Relaxed structures: K(110) on Si-ended Ti3SiC2(0001) (312 MAX structure)

The metal film is strained to fit the substrate, and the learned potential PET-MAD placed it. DFT then relaxed the substrate's upper half and the film's two nearest planes, with the rest of the film rigid.

The interface (60 C, 24 K, 30 Si and 90 Ti atoms), relaxed in r2SCAN+rVV10:
204
Lattice="-4.5923 -7.9541 0 13.7769 -2.6514 0 0 0 40.8046" pbc="T T F"
Ti 0.001 -8.837 5.5
Ti 3.063 -8.837 5.5
Ti 6.124 -8.837 5.5
Ti 9.186 -8.837 5.5
Ti -1.53 -6.186 5.5
Ti 1.532 -6.186 5.5
Ti 4.593 -6.186 5.5
Ti 7.655 -6.186 5.5
Ti 10.716 -6.186 5.5
Ti 0.001 -3.534 5.5
Ti 3.063 -3.534 5.5
Ti 6.124 -3.534 5.5
Ti 9.186 -3.534 5.5
Ti 12.247 -3.534 5.5
Ti 1.532 -0.883 5.5
C 4.593 -9.721 6.531
C 7.655 -9.721 6.531
C -3.061 -7.069 6.531
C 0.001 -7.069 6.531
C 3.062 -7.069 6.531
C 6.124 -7.069 6.531
C 9.185 -7.069 6.531
C -1.53 -4.418 6.531
C 1.532 -4.418 6.531
C 4.593 -4.418 6.531
C 7.655 -4.418 6.531
C 10.716 -4.418 6.531
C 0.001 -1.767 6.531
C 3.062 -1.767 6.531
C 6.124 -1.767 6.531
Ti -1.53 -7.953 7.865
Ti 1.532 -7.953 7.865
Ti 4.593 -7.953 7.865
Ti 7.655 -7.953 7.865
Ti -3.061 -5.302 7.865
Ti 0.001 -5.302 7.865
Ti 3.062 -5.302 7.865
Ti 6.124 -5.302 7.865
Ti 9.185 -5.302 7.865
Ti -1.53 -2.651 7.865
Ti 1.532 -2.651 7.865
Ti 4.593 -2.651 7.865
Ti 7.655 -2.651 7.865
Ti 10.716 -2.651 7.865
Ti 0.001 0.001 7.865
C 3.062 -8.837 9.128
C 6.123 -8.837 9.128
C 9.185 -8.837 9.128
C -1.53 -6.186 9.128
C 1.531 -6.186 9.128
C 4.593 -6.186 9.128
C 7.654 -6.186 9.128
C 10.716 -6.186 9.128
C 0 -3.534 9.128
C 3.062 -3.534 9.128
C 6.123 -3.534 9.128
C 9.185 -3.534 9.128
C 12.246 -3.534 9.128
C 1.531 -0.883 9.128
C 4.593 -0.883 9.128
Ti 7.654 -9.721 10.231
Ti -3.061 -7.07 10.231
Ti 0 -7.07 10.231
Ti 3.062 -7.07 10.231
Ti 6.123 -7.07 10.231
Ti 9.185 -7.07 10.231
Ti -1.531 -4.418 10.231
Ti 1.531 -4.418 10.231
Ti 4.592 -4.418 10.231
Ti 7.654 -4.418 10.231
Ti 10.715 -4.418 10.231
Ti 0 -1.767 10.231
Ti 3.062 -1.767 10.231
Ti 6.123 -1.767 10.231
Ti 9.185 -1.767 10.231
Si -1.531 -7.954 12.272
Si 1.531 -7.954 12.272
Si 4.592 -7.954 12.272
Si 7.654 -7.954 12.272
Si -3.061 -5.303 12.272
Si 0 -5.303 12.272
Si 3.062 -5.303 12.272
Si 6.123 -5.303 12.272
Si 9.185 -5.303 12.272
Si -1.531 -2.651 12.272
Si 1.531 -2.651 12.272
Si 4.592 -2.651 12.272
Si 7.654 -2.651 12.272
Si 10.715 -2.651 12.272
Si 0 0 12.272
Ti 4.594 -9.716 14.303
Ti 7.656 -9.72 14.311
Ti -3.061 -7.067 14.312
Ti -0.004 -7.069 14.307
Ti 3.056 -7.072 14.304
Ti 6.125 -7.077 14.305
Ti 9.187 -7.074 14.307
Ti -1.531 -4.421 14.312
Ti 1.525 -4.42 14.299
Ti 4.594 -4.421 14.297
Ti 7.658 -4.42 14.298
Ti 10.718 -4.417 14.304
Ti -0.002 -1.769 14.305
Ti 3.058 -1.764 14.299
Ti 6.123 -1.765 14.305
C -0.001 -8.834 15.411
C 3.062 -8.835 15.418
C 6.126 -8.836 15.421
C 9.188 -8.836 15.421
C -1.532 -6.185 15.422
C 1.524 -6.19 15.414
C 4.593 -6.192 15.403
C 7.657 -6.19 15.406
C 10.719 -6.188 15.415
C -0.003 -3.539 15.418
C 3.06 -3.537 15.398
C 6.123 -3.534 15.4
C 9.186 -3.531 15.406
C 12.248 -3.534 15.416
C 1.532 -0.88 15.413
Ti -1.522 -7.955 16.7
Ti 1.521 -7.954 16.698
Ti 4.592 -7.962 16.695
Ti 7.652 -7.952 16.706
Ti -4.586 -7.949 16.676
Ti 10.718 -7.945 16.709
Ti 0.001 -5.307 16.698
Ti 3.055 -5.303 16.662
Ti 6.133 -5.32 16.663
Ti 9.195 -5.303 16.68
Ti 12.241 -5.307 16.69
Ti 1.528 -2.655 16.681
Ti 4.582 -2.64 16.668
Ti 7.656 -2.643 16.666
Ti 10.717 -2.637 16.684
C 4.589 -4.426 17.904
C 7.657 -4.435 17.932
C 4.594 -9.698 18.014
C 7.645 -9.7 17.982
C -3.058 -7.072 17.983
C -0.003 -7.077 18.005
C 3.066 -7.073 17.963
C 6.138 -7.097 18.045
C 9.189 -7.045 17.977
C -1.546 -4.419 18.049
C 1.528 -4.423 17.965
C 10.716 -4.415 17.953
C 0.019 -1.788 17.957
C 3.069 -1.76 17.973
C 6.107 -1.764 17.979
Ti 4.58 -6.173 19.003
Ti 3.083 -3.54 19.042
Ti 6.123 -3.55 18.951
Ti 9.169 -3.522 19.025
Ti 12.282 -3.534 19.004
Ti 3.028 -8.845 19.096
Ti 9.176 -8.835 19.061
Ti -1.515 -6.205 19.081
Ti 1.571 -6.179 19.082
Ti 7.7 -6.168 19.077
Ti 10.69 -6.119 19.139
Ti -0.002 -3.553 19.08
Ti 1.537 -0.879 19.063
Ti 4.586 -0.905 19.148
Ti 6.111 -8.864 19.161
Si -4.53 -7.96 21.099
Si 3.456 -5.16 21.135
Si 10.794 -3.456 21.11
Si 1.587 -7.927 21.172
Si 9.417 -7.158 21.212
Si 0.084 -5.968 21.233
Si 8.887 -4.885 21.168
Si 4.859 -3.264 21.155
Si 7.291 -2.819 21.185
Si -0.989 -2.171 21.248
Si -2.099 -7.628 21.318
Si 4.005 -7.513 21.269
Si 1.431 -3.865 21.302
Si 2.88 -1.983 21.332
Si 7.749 -8.793 21.383
K 6.392 -5.918 22.92
K -2.001 -4.585 23.377
K 9.471 -1.904 23.558
K 4.959 -1.432 23.891
K 2.182 -5.859 24.005
K 0.707 -1.123 24.014
K 8.383 -8.657 27.481
K 10.88 -4.776 27.657
K 6.201 -4.082 27.662
K 3.77 -8.015 27.848
K -0.871 -7.037 27.781
K 1.655 -3.19 27.914
K 7.456 -6.364 31.54
K 2.863 -5.48 31.54
K -1.729 -4.596 31.54
K 9.752 -2.387 31.54
K 5.159 -1.503 31.54
K 0.567 -0.619 31.54
K 8.604 -8.794 35.289
K 4.011 -7.911 35.289
K -0.581 -7.027 35.289
K 10.9 -4.817 35.289
K 6.308 -3.933 35.289
K 1.715 -3.05 35.289

The substrate's slab alone (60 C, 30 Si and 90 Ti atoms), relaxed in r2SCAN+rVV10:
180
Lattice="-4.5923 -7.9541 0 13.7769 -2.6514 0 0 0 40.8046" pbc="T T F"
Ti 0.001 -8.837 5.5
Ti 3.063 -8.837 5.5
Ti 6.124 -8.837 5.5
Ti 9.186 -8.837 5.5
Ti -1.53 -6.186 5.5
Ti 1.532 -6.186 5.5
Ti 4.593 -6.186 5.5
Ti 7.655 -6.186 5.5
Ti 10.716 -6.186 5.5
Ti 0.001 -3.534 5.5
Ti 3.063 -3.534 5.5
Ti 6.124 -3.534 5.5
Ti 9.186 -3.534 5.5
Ti 12.247 -3.534 5.5
Ti 1.532 -0.883 5.5
C 4.593 -9.721 6.531
C 7.655 -9.721 6.531
C -3.061 -7.069 6.531
C 0.001 -7.069 6.531
C 3.062 -7.069 6.531
C 6.124 -7.069 6.531
C 9.185 -7.069 6.531
C -1.53 -4.418 6.531
C 1.532 -4.418 6.531
C 4.593 -4.418 6.531
C 7.655 -4.418 6.531
C 10.716 -4.418 6.531
C 0.001 -1.767 6.531
C 3.062 -1.767 6.531
C 6.124 -1.767 6.531
Ti -1.53 -7.953 7.865
Ti 1.532 -7.953 7.865
Ti 4.593 -7.953 7.865
Ti 7.655 -7.953 7.865
Ti -3.061 -5.302 7.865
Ti 0.001 -5.302 7.865
Ti 3.062 -5.302 7.865
Ti 6.124 -5.302 7.865
Ti 9.185 -5.302 7.865
Ti -1.53 -2.651 7.865
Ti 1.532 -2.651 7.865
Ti 4.593 -2.651 7.865
Ti 7.655 -2.651 7.865
Ti 10.716 -2.651 7.865
Ti 0.001 0.001 7.865
C 3.062 -8.837 9.128
C 6.123 -8.837 9.128
C 9.185 -8.837 9.128
C -1.53 -6.186 9.128
C 1.531 -6.186 9.128
C 4.593 -6.186 9.128
C 7.654 -6.186 9.128
C 10.716 -6.186 9.128
C 0 -3.534 9.128
C 3.062 -3.534 9.128
C 6.123 -3.534 9.128
C 9.185 -3.534 9.128
C 12.246 -3.534 9.128
C 1.531 -0.883 9.128
C 4.593 -0.883 9.128
Ti 7.654 -9.721 10.231
Ti -3.061 -7.07 10.231
Ti 0 -7.07 10.231
Ti 3.062 -7.07 10.231
Ti 6.123 -7.07 10.231
Ti 9.185 -7.07 10.231
Ti -1.531 -4.418 10.231
Ti 1.531 -4.418 10.231
Ti 4.592 -4.418 10.231
Ti 7.654 -4.418 10.231
Ti 10.715 -4.418 10.231
Ti 0 -1.767 10.231
Ti 3.062 -1.767 10.231
Ti 6.123 -1.767 10.231
Ti 9.185 -1.767 10.231
Si -1.531 -7.954 12.272
Si 1.531 -7.954 12.272
Si 4.592 -7.954 12.272
Si 7.654 -7.954 12.272
Si -3.061 -5.303 12.272
Si 0 -5.303 12.272
Si 3.062 -5.303 12.272
Si 6.123 -5.303 12.272
Si 9.185 -5.303 12.272
Si -1.531 -2.651 12.272
Si 1.531 -2.651 12.272
Si 4.592 -2.651 12.272
Si 7.654 -2.651 12.272
Si 10.715 -2.651 12.272
Si 0 0 12.272
Ti 4.597 -9.716 14.307
Ti 7.655 -9.717 14.311
Ti -3.061 -7.067 14.311
Ti -0.002 -7.072 14.305
Ti 3.059 -7.076 14.306
Ti 6.124 -7.077 14.312
Ti 9.186 -7.071 14.306
Ti -1.532 -4.42 14.309
Ti 1.526 -4.423 14.297
Ti 4.595 -4.423 14.299
Ti 7.658 -4.42 14.302
Ti 10.717 -4.414 14.305
Ti -0.004 -1.768 14.302
Ti 3.058 -1.767 14.298
Ti 6.125 -1.767 14.307
C -0.001 -8.836 15.408
C 3.063 -8.837 15.42
C 6.125 -8.833 15.427
C 9.187 -8.834 15.419
C -1.532 -6.184 15.416
C 1.525 -6.191 15.41
C 4.593 -6.196 15.408
C 7.656 -6.188 15.41
C 10.718 -6.186 15.411
C -0.002 -3.54 15.413
C 3.057 -3.541 15.397
C 6.124 -3.536 15.403
C 9.187 -3.53 15.411
C 12.247 -3.531 15.413
C 1.531 -0.882 15.407
Ti -1.521 -7.957 16.693
Ti 1.52 -7.954 16.702
Ti 4.594 -7.966 16.709
Ti -4.586 -7.948 16.67
Ti 7.654 -7.945 16.711
Ti 10.718 -7.939 16.7
Ti 0.004 -5.309 16.693
Ti 3.052 -5.307 16.662
Ti 6.13 -5.323 16.669
Ti 9.194 -5.3 16.686
Ti 12.242 -5.302 16.687
Ti 1.526 -2.661 16.677
Ti 4.576 -2.642 16.662
Ti 7.66 -2.643 16.668
Ti 10.718 -2.637 16.691
C 4.578 -4.433 17.903
C 7.658 -4.433 17.93
C 0.017 -1.79 17.942
C 4.595 -9.701 18.042
C 7.651 -9.693 17.975
C -3.051 -7.073 17.966
C -0.006 -7.077 17.991
C 3.068 -7.081 17.957
C 9.191 -7.037 17.98
C -1.543 -4.413 18.038
C 1.526 -4.424 17.971
C 10.724 -4.405 17.955
C 3.056 -1.773 17.975
C 6.097 -1.761 17.976
C 6.138 -7.092 18.077
Ti 6.109 -3.542 18.923
Ti 9.196 -8.83 19.044
Ti 4.558 -6.164 19.014
Ti 9.172 -3.537 19.044
Ti 12.3 -3.519 19.001
Ti 1.525 -0.882 19.045
Ti 3.002 -8.858 19.103
Ti -1.508 -6.206 19.058
Ti 1.569 -6.185 19.078
Ti 7.704 -6.153 19.105
Ti 10.699 -6.115 19.127
Ti -0.002 -3.55 19.081
Ti 3.079 -3.545 19.051
Ti 4.554 -0.905 19.148
Ti 6.144 -8.874 19.169
Si 3.718 -7.407 21.149
Si 10.837 -3.514 21.143
Si -4.426 -7.929 21.175
Si 1.401 -7.854 21.157
Si -1.933 -7.706 21.199
Si 9.513 -7.188 21.215
Si 4.898 -3.351 21.193
Si 7.337 -3.205 21.158
Si -0.884 -2.121 21.225
Si 0.011 -5.931 21.27
Si 3.352 -5.127 21.26
Si 8.983 -4.943 21.272
Si 7.821 -8.774 21.365
Si 1.39 -3.781 21.358
Si 2.99 -2.011 21.526

The strained film alone (24 K atoms), relaxed in r2SCAN+rVV10:
24
Lattice="-4.5923 -7.9541 0 13.7769 -2.6514 0 0 0 40.8046" pbc="T T F"
K 7.057 -6.229 23.843
K -2.089 -4.688 23.917
K 2.446 -5.635 24.036
K 9.517 -2.246 23.957
K 4.884 -1.585 24.066
K 0.351 -0.824 24.078
K 8.397 -8.726 27.66
K 10.792 -4.804 27.704
K 3.797 -7.95 27.79
K -0.818 -7.043 27.759
K 6.181 -4.008 27.774
K 1.597 -3.133 27.817
K 7.456 -6.364 31.54
K 2.863 -5.48 31.54
K -1.729 -4.596 31.54
K 9.752 -2.387 31.54
K 5.159 -1.503 31.54
K 0.567 -0.619 31.54
K 8.604 -8.794 35.289
K 4.011 -7.911 35.289
K -0.581 -7.027 35.289
K 10.9 -4.817 35.289
K 6.308 -3.933 35.289
K 1.715 -3.05 35.289

The substrate's slab alone (60 C, 30 Si and 90 Ti atoms), relaxed in r2SCAN+rVV10:
180
Lattice="-4.5923 -7.9541 0 13.7769 -2.6514 0 0 0 40.8046" pbc="T T F"
Ti 0.001 -8.837 5.5
Ti 3.063 -8.837 5.5
Ti 6.124 -8.837 5.5
Ti 9.186 -8.837 5.5
Ti -1.53 -6.186 5.5
Ti 1.532 -6.186 5.5
Ti 4.593 -6.186 5.5
Ti 7.655 -6.186 5.5
Ti 10.716 -6.186 5.5
Ti 0.001 -3.534 5.5
Ti 3.063 -3.534 5.5
Ti 6.124 -3.534 5.5
Ti 9.186 -3.534 5.5
Ti 12.247 -3.534 5.5
Ti 1.532 -0.883 5.5
C 4.593 -9.721 6.531
C 7.655 -9.721 6.531
C -3.061 -7.069 6.531
C 0.001 -7.069 6.531
C 3.062 -7.069 6.531
C 6.124 -7.069 6.531
C 9.185 -7.069 6.531
C -1.53 -4.418 6.531
C 1.532 -4.418 6.531
C 4.593 -4.418 6.531
C 7.655 -4.418 6.531
C 10.716 -4.418 6.531
C 0.001 -1.767 6.531
C 3.062 -1.767 6.531
C 6.124 -1.767 6.531
Ti -1.53 -7.953 7.865
Ti 1.532 -7.953 7.865
Ti 4.593 -7.953 7.865
Ti 7.655 -7.953 7.865
Ti -3.061 -5.302 7.865
Ti 0.001 -5.302 7.865
Ti 3.062 -5.302 7.865
Ti 6.124 -5.302 7.865
Ti 9.185 -5.302 7.865
Ti -1.53 -2.651 7.865
Ti 1.532 -2.651 7.865
Ti 4.593 -2.651 7.865
Ti 7.655 -2.651 7.865
Ti 10.716 -2.651 7.865
Ti 0.001 0.001 7.865
C 3.062 -8.837 9.128
C 6.123 -8.837 9.128
C 9.185 -8.837 9.128
C -1.53 -6.186 9.128
C 1.531 -6.186 9.128
C 4.593 -6.186 9.128
C 7.654 -6.186 9.128
C 10.716 -6.186 9.128
C 0 -3.534 9.128
C 3.062 -3.534 9.128
C 6.123 -3.534 9.128
C 9.185 -3.534 9.128
C 12.246 -3.534 9.128
C 1.531 -0.883 9.128
C 4.593 -0.883 9.128
Ti 7.654 -9.721 10.231
Ti -3.061 -7.07 10.231
Ti 0 -7.07 10.231
Ti 3.062 -7.07 10.231
Ti 6.123 -7.07 10.231
Ti 9.185 -7.07 10.231
Ti -1.531 -4.418 10.231
Ti 1.531 -4.418 10.231
Ti 4.592 -4.418 10.231
Ti 7.654 -4.418 10.231
Ti 10.715 -4.418 10.231
Ti 0 -1.767 10.231
Ti 3.062 -1.767 10.231
Ti 6.123 -1.767 10.231
Ti 9.185 -1.767 10.231
Si -1.531 -7.954 12.272
Si 1.531 -7.954 12.272
Si 4.592 -7.954 12.272
Si 7.654 -7.954 12.272
Si -3.061 -5.303 12.272
Si 0 -5.303 12.272
Si 3.062 -5.303 12.272
Si 6.123 -5.303 12.272
Si 9.185 -5.303 12.272
Si -1.531 -2.651 12.272
Si 1.531 -2.651 12.272
Si 4.592 -2.651 12.272
Si 7.654 -2.651 12.272
Si 10.715 -2.651 12.272
Si 0 0 12.272
Ti 7.654 -9.722 14.297
Ti -3.061 -7.07 14.297
Ti 0 -7.07 14.297
Ti 3.062 -7.07 14.297
Ti 6.123 -7.07 14.297
Ti 9.185 -7.07 14.297
Ti -1.531 -4.419 14.297
Ti 1.531 -4.419 14.297
Ti 4.592 -4.419 14.297
Ti 7.654 -4.419 14.297
Ti 10.715 -4.419 14.297
Ti 0 -1.768 14.297
Ti 3.062 -1.768 14.297
Ti 6.123 -1.768 14.297
Ti 9.185 -1.768 14.297
C 3.061 -8.838 15.407
C 6.123 -8.838 15.407
C 9.184 -8.838 15.407
C -1.531 -6.186 15.407
C 1.531 -6.186 15.407
C 4.592 -6.186 15.407
C 7.654 -6.186 15.407
C 10.715 -6.186 15.407
C 0 -3.535 15.407
C 3.062 -3.535 15.407
C 6.123 -3.535 15.407
C 9.184 -3.535 15.407
C 12.246 -3.535 15.407
C 1.531 -0.884 15.407
C 4.592 -0.884 15.407
Ti -1.531 -7.954 16.686
Ti 1.531 -7.954 16.686
Ti 4.592 -7.954 16.686
Ti 7.654 -7.954 16.686
Ti -3.061 -5.303 16.686
Ti 0 -5.303 16.686
Ti 3.062 -5.303 16.686
Ti 6.123 -5.303 16.686
Ti 9.185 -5.303 16.686
Ti -1.531 -2.651 16.686
Ti 1.531 -2.651 16.686
Ti 4.592 -2.651 16.686
Ti 7.654 -2.651 16.686
Ti 10.715 -2.651 16.686
Ti 0 0 16.686
C 7.654 -9.721 17.97
C -3.062 -7.07 17.97
C 0 -7.07 17.97
C 3.062 -7.07 17.97
C 6.123 -7.07 17.97
C 9.184 -7.07 17.97
C -1.531 -4.419 17.97
C 1.531 -4.419 17.97
C 4.592 -4.419 17.97
C 7.654 -4.419 17.97
C 10.715 -4.419 17.97
C 0 -1.767 17.97
C 3.062 -1.767 17.97
C 6.123 -1.767 17.97
C 9.185 -1.767 17.97
Ti 3.061 -8.838 19.074
Ti 6.123 -8.838 19.074
Ti 9.184 -8.838 19.074
Ti -1.531 -6.186 19.074
Ti 1.53 -6.186 19.074
Ti 4.592 -6.186 19.074
Ti 7.653 -6.186 19.074
Ti 10.715 -6.186 19.074
Ti 0 -3.535 19.074
Ti 3.061 -3.535 19.074
Ti 6.123 -3.535 19.074
Ti 9.184 -3.535 19.074
Ti 12.246 -3.535 19.074
Ti 1.53 -0.884 19.074
Ti 4.592 -0.884 19.074
Si 9.183 -10.604 21.218
Si -1.532 -7.952 21.218
Si 1.529 -7.952 21.218
Si 4.591 -7.952 21.218
Si 7.652 -7.952 21.218
Si 10.714 -7.952 21.218
Si -0.002 -5.301 21.218
Si 3.06 -5.301 21.218
Si 6.121 -5.301 21.218
Si 9.183 -5.301 21.218
Si 12.244 -5.301 21.218
Si 1.529 -2.65 21.218
Si 4.591 -2.65 21.218
Si 7.652 -2.65 21.218
Si 10.714 -2.65 21.218

The strained film alone (24 K atoms), relaxed in r2SCAN+rVV10:
24
Lattice="-4.5923 -7.9541 0 13.7769 -2.6514 0 0 0 40.8046" pbc="T T F"
K 7.692 -6.458 23.502
K 3.1 -5.575 23.502
K -1.493 -4.691 23.502
K 9.988 -2.481 23.502
K 5.396 -1.598 23.502
K 0.804 -0.714 23.502
K 8.84 -8.889 27.25
K 4.248 -8.005 27.25
K -0.344 -7.121 27.25
K 11.136 -4.912 27.25
K 6.544 -4.028 27.25
K 1.952 -3.144 27.25
K 7.692 -6.458 30.999
K 3.1 -5.575 30.999
K -1.493 -4.691 30.999
K 9.988 -2.481 30.999
K 5.396 -1.598 30.999
K 0.804 -0.714 30.999
K 8.84 -8.889 34.748
K 4.248 -8.005 34.748
K -0.344 -7.121 34.748
K 11.136 -4.912 34.748
K 6.544 -4.028 34.748
K 1.952 -3.144 34.748
